Relaxed structures from a DFT study of the aqueous equilibrium [CrCl(H2O)5]²⁺ ⇌ [CrCl(OH)(H2O)4]⁺ + H⁺

They can include metastable forms and fragments. Learned potentials proposed many of the starting structures.

A dissolved species (1 Cl, 1 Cr, 10 H and 5 O atoms, charge +2, quartet), relaxed in B3LYP-D4 in a continuum of water:
17
pbc="F F F"
Cr -0.191 -0.176 0.134
Cl -1.207 -1.794 1.368
O 1.465 -0.133 1.275
O 0.639 -1.538 -1.082
O -1.712 -0.007 -1.178
O 0.701 1.309 -0.946
O -1.04 1.27 1.237
H 2.021 -0.932 1.302
H 1.367 0.17 2.196
H 0.81 -2.435 -0.744
H 1.432 -1.268 -1.581
H -2.561 0.334 -0.844
H -1.918 -0.789 -1.722
H 1.674 1.346 -0.939
H 0.418 1.423 -1.87
H -0.604 2.142 1.236
H -1.295 1.079 2.157

A dissolved species (1 Cl, 1 Cr, 10 H and 5 O atoms, charge +2, quartet), relaxed in B3LYP-D4 in a continuum of water:
17
pbc="F F F"
Cr 0.233 0.015 -0.174
Cl 1.687 -0.018 -1.924
O -1.067 0.072 1.397
O 1.634 -0.461 1.196
O -1.36 0.5 -1.306
O -0.154 -1.939 -0.395
O 0.618 1.951 0.186
H -0.034 2.439 0.722
H -0.824 -0.421 2.2
H -1.636 -0.134 -1.992
H 2.354 0.178 1.34
H -1.011 -2.269 -0.068
H 0.88 2.534 -0.548
H 0.006 -2.359 -1.258
H -1.371 1.382 -1.719
H 2.047 -1.341 1.132
H -2.001 -0.13 1.21

A dissolved species (1 Cl, 1 Cr, 10 H and 5 O atoms, charge +2, quartet), relaxed in B3LYP-D4 in a continuum of water:
17
pbc="F F F"
Cr -0.242 0.024 0.148
Cl -2.036 0.139 1.54
O -1.394 0.396 -1.452
O 0.988 -0.359 1.683
O 1.344 -0.073 -1.132
O 0.204 1.98 0.319
O -0.456 -1.947 -0.211
H -0.944 0.709 -2.257
H -2.197 0.936 -1.345
H 0.635 -0.804 2.474
H 1.843 -0.779 1.477
H 1.771 -0.939 -1.252
H 2.055 0.582 -1.02
H -0.432 2.618 -0.053
H 0.447 2.31 1.203
H -0.31 -2.56 0.532
H -1.276 -2.233 -0.653

A dissolved species (1 Cl, 1 Cr, 10 H and 5 O atoms, charge +2, quartet), relaxed in B3LYP-D4 in a continuum of water:
17
pbc="F F F"
Cr -0.318 -0.038 0.164
Cl -2.037 -0.494 1.585
O 0.894 -1.436 0.959
O 1.209 0.335 -1.134
O -1.022 -1.348 -1.182
O -1.353 1.42 -0.774
O 0.428 1.346 1.408
H 1.268 1.23 -1.514
H -0.383 -1.734 -1.809
H 0.184 1.313 2.349
H -1.559 1.279 -1.715
H 1.119 -1.352 1.903
H -1.592 -2.075 -0.873
H 2.107 0.09 -0.848
H -1.004 2.326 -0.694
H 0.669 -2.371 0.807
H 1.388 1.51 1.368

A dissolved species with 12 outer waters (1 Cl, 1 Cr, 34 H and 17 O atoms, charge +2, quartet), relaxed in B3LYP-D4 in a continuum of water:
53
pbc="F F F"
Cr -0.993 -0.433 0.681
Cl -2.529 0.192 2.322
O -2.231 0.198 -0.78
O 0.278 -1.121 2.06
O 0.311 -0.954 -0.78
O -0.103 1.372 0.746
O -1.788 -2.265 0.563
H -1.772 0.58 -1.587
H -2.871 0.917 -0.494
H 0.207 -0.757 2.981
H 1.246 -1.135 1.817
H 0.731 -1.849 -0.692
H 1.083 -0.327 -0.83
H -0.524 2.113 0.224
H 0.129 1.733 1.657
H -1.209 -3.07 0.721
H -2.358 -2.432 -0.234
O 2.834 -1.201 1.272
H 2.891 -0.432 0.657
H 3.564 -1.114 1.904
O -0.28 -4.392 0.937
H 0.567 -4.067 0.546
H -0.09 -4.544 1.875
O -1.125 1.448 -2.841
H -0.287 1.05 -3.209
H -1.726 1.552 -3.594
O 0.088 -0.054 4.521
H 0.668 -0.387 5.225
H -0.815 -0.112 4.874
O 1.794 -3.164 -0.308
H 2.362 -3.563 -0.984
H 2.379 -2.616 0.267
O 0.621 2.266 3.108
H 0.078 3.002 3.432
H 0.438 1.518 3.723
O -1.196 3.252 -0.797
H -0.746 4.104 -0.905
H -1.103 2.771 -1.655
O 1.124 0.318 -3.777
H 1.212 -0.493 -3.253
H 1.891 0.874 -3.509
O -3.693 2.296 -0.062
H -2.915 2.872 -0.235
H -3.728 2.208 0.905
O 2.345 0.775 -0.524
H 1.702 1.37 -0.093
H 2.706 1.25 -1.307
O -3.41 -2.239 -1.575
H -3.042 -2.579 -2.405
H -3.168 -1.29 -1.559
O 3.219 1.93 -2.872
H 4.125 1.739 -3.166
H 3.109 2.887 -2.991

A dissolved species (1 Cl, 1 Cr, 9 H and 5 O atoms, charge +1, quartet), relaxed in B3LYP-D4 in a continuum of water:
16
pbc="F F F"
Cr 0.105 0.036 -0.084
Cl 1.072 0.475 -2.185
O -1.101 -1.38 -0.918
O 1.311 1.443 0.771
O 1.52 -1.388 0.276
O -1.275 1.498 -0.411
O -0.659 -0.357 1.58
H -1.449 1.739 -1.337
H -1.915 -1.559 -0.415
H 2.119 1.674 0.281
H -0.901 0.424 2.102
H 1.811 -1.924 -0.483
H -2.142 1.35 0.004
H -1.367 -1.261 -1.846
H 1.589 1.245 1.682
H 1.283 -2.016 0.982

A dissolved species (1 Cl, 1 Cr, 9 H and 5 O atoms, charge +1, quartet), relaxed in B3LYP-D4 in a continuum of water:
16
pbc="F F F"
Cr -0.27 0.289 -0.192
Cl -1.252 2.34 0.2
O -1.106 -0.05 -1.823
O -1.765 -0.594 0.897
O 0.574 -1.59 -0.324
O 0.906 0.492 1.531
O 1.319 1.106 -1.183
H -1.912 0.469 -1.965
H -1.564 -1.485 1.234
H -2.107 -0.086 1.653
H 1.524 -1.669 -0.128
H 0.436 -2.031 -1.181
H 0.929 -0.266 2.139
H 0.725 1.272 2.084
H 2.2 0.924 -0.813
H 1.363 0.88 -2.128

A dissolved species (1 Cl, 1 Cr, 9 H and 5 O atoms, charge +1, quartet), relaxed in B3LYP-D4 in a continuum of water:
16
pbc="F F F"
Cr -0.019 0.006 -0.175
Cl 1.401 0.506 -1.985
O -1.187 -0.427 1.224
O 1.586 -0.057 1.073
O -1.642 0.068 -1.413
O 0.157 -1.982 -0.602
O -0.239 1.998 0.196
H -0.58 2.218 1.08
H -0.92 -0.097 2.096
H -1.581 0.655 -2.186
H 2.456 -0.203 0.661
H 0.982 -2.276 -1.026
H 0.536 2.567 0.051
H 0.007 -2.574 0.156
H -2.478 0.287 -0.965
H 1.521 -0.685 1.814

A dissolved species with 12 outer waters (1 Cl, 1 Cr, 33 H and 17 O atoms, charge +1, quartet), relaxed in B3LYP-D4 in a continuum of water:
52
pbc="F F F"
Cr 0.273 1.212 -0.165
Cl -0.654 3.297 0.388
O -0.908 0.895 -1.645
O -0.974 0.324 1.16
O 1.223 -0.518 -0.574
O 1.669 1.367 1.362
O 1.577 2.112 -1.46
H -1.682 1.485 -1.667
H -0.704 -0.564 1.534
H -1.919 0.19 0.833
H 1.612 -1.028 0.175
H 0.976 -1.12 -1.327
H 1.929 0.478 1.709
H 1.45 1.931 2.168
H 2.518 2.13 -1.136
H 1.56 1.676 -2.343
O 1.083 2.781 3.506
H 1.603 2.482 4.268
H 0.165 2.441 3.663
O -1.11 -3.477 -0.026
H -0.247 -3.758 -0.411
H -1.462 -2.813 -0.658
O 1.367 -4.115 -1.165
H 2.081 -3.865 -0.56
H 1.309 -3.375 -1.805
O -0.414 -2.089 2.132
H -0.937 -2.354 2.903
H -0.706 -2.669 1.368
O -1.426 1.729 3.56
H -1.565 1.035 4.223
H -1.302 1.247 2.712
O 0.776 0.665 -3.672
H -0.009 0.795 -3.068
H 0.547 1.081 -4.516
O -2.024 -1.487 -1.806
H -1.616 -0.566 -1.774
H -2.621 -1.499 -2.569
O 2.118 -1.278 1.833
H 1.284 -1.716 2.133
H 2.86 -1.821 2.138
O -3.428 -0.089 0.296
H -3.579 0.766 -0.169
H -3.179 -0.713 -0.416
O -3.382 2.37 -0.975
H -4.077 2.978 -1.27
H -2.76 2.91 -0.449
O 3.894 2.218 -0.126
H 3.315 1.913 0.606
H 4.523 1.495 -0.268
O 0.598 -1.958 -2.752
H 0.744 -1.166 -3.316
H -0.369 -1.969 -2.583
